Relaxed surfaces of AlZnNO (Pca21)

Miller indices refer to the conventional cell with roughly a = 5.5 Å, b = 6.4 Å, c = 5.1 Å. A slab's termination, or an adsorbate's site, needn't be the most stable one. Unless it was free, the lattice is the bulk crystal's, which may come from another functional.

A (010) slab (8 Al, 8 N, 8 O and 8 Zn atoms), relaxed in r2SCAN+rVV10:
32
Lattice="5.0872 0 0 0 5.4662 0 0 0 24.79" pbc="T T F"
O 2.014 0.384 6.962
O 4.557 2.349 6.962
Zn 0.115 0.554 7.151
Zn 2.659 2.179 7.151
Al 5.069 3.206 8.459
N 1.85 3.259 8.542
N 4.394 4.94 8.542
Al 2.526 4.993 8.459
N 1.85 0.522 9.93
N 4.394 2.211 9.93
Al 5.066 0.471 9.998
Al 2.522 2.262 9.998
O 2.017 3.098 11.527
Zn 5.062 3.149 11.508
Zn 2.519 5.051 11.508
O 4.561 5.101 11.527
O 2.017 0.365 13.263
Zn 5.062 0.416 13.282
Zn 2.519 2.317 13.282
O 4.561 2.368 13.263
Al 5.066 3.204 14.792
Al 2.522 4.995 14.792
N 1.85 3.255 14.86
N 4.394 4.945 14.86
N 1.85 0.526 16.248
N 4.394 2.207 16.248
Al 5.069 0.473 16.331
Al 2.526 2.26 16.331
Zn 0.115 3.287 17.639
Zn 2.659 4.912 17.639
O 2.014 3.117 17.828
O 4.557 5.082 17.828

A (010) slab (12 Al, 12 N, 12 O and 12 Zn atoms), relaxed in r2SCAN+rVV10 with the first 24 atoms held:
48
Lattice="5.0872 0 0 0 5.4662 0 0 0 31.0866" pbc="T T F"
O 2.037 3.098 11.523
Zn 5.082 3.149 11.517
Zn 2.539 5.05 11.517
O 4.58 5.101 11.523
O 2.037 0.365 13.267
Zn 5.082 0.416 13.273
Zn 2.539 2.317 13.273
O 4.58 2.368 13.267
Al 5.083 3.205 14.803
N 1.864 3.26 14.85
N 4.407 4.94 14.85
Al 2.54 4.994 14.803
N 1.864 0.527 16.237
N 4.407 2.207 16.237
Al 5.083 0.472 16.283
Al 2.54 2.261 16.283
O 2.037 3.098 17.82
Zn 5.082 3.149 17.813
Zn 2.539 5.05 17.813
O 4.58 5.101 17.82
O 2.037 0.365 19.563
Zn 5.082 0.416 19.57
Zn 2.539 2.317 19.57
O 4.58 2.368 19.563
O 2.033 0.385 6.965
O 4.577 2.348 6.965
Zn 0.134 0.553 7.152
Zn 2.677 2.18 7.152
Al 0.002 3.206 8.461
N 1.87 3.259 8.543
N 4.414 4.94 8.543
Al 2.546 4.993 8.461
N 1.872 0.52 9.934
N 4.415 2.213 9.934
Al 0 0.472 9.997
Al 2.544 2.261 9.997
Al 0 3.205 21.089
Al 2.544 4.994 21.089
N 1.872 3.253 21.152
N 4.415 4.946 21.152
N 1.87 0.526 22.544
N 4.414 2.207 22.544
Al 0.002 0.473 22.625
Al 2.546 2.26 22.625
Zn 0.134 3.286 23.935
Zn 2.677 4.913 23.935
O 2.033 3.118 24.122
O 4.577 5.081 24.122
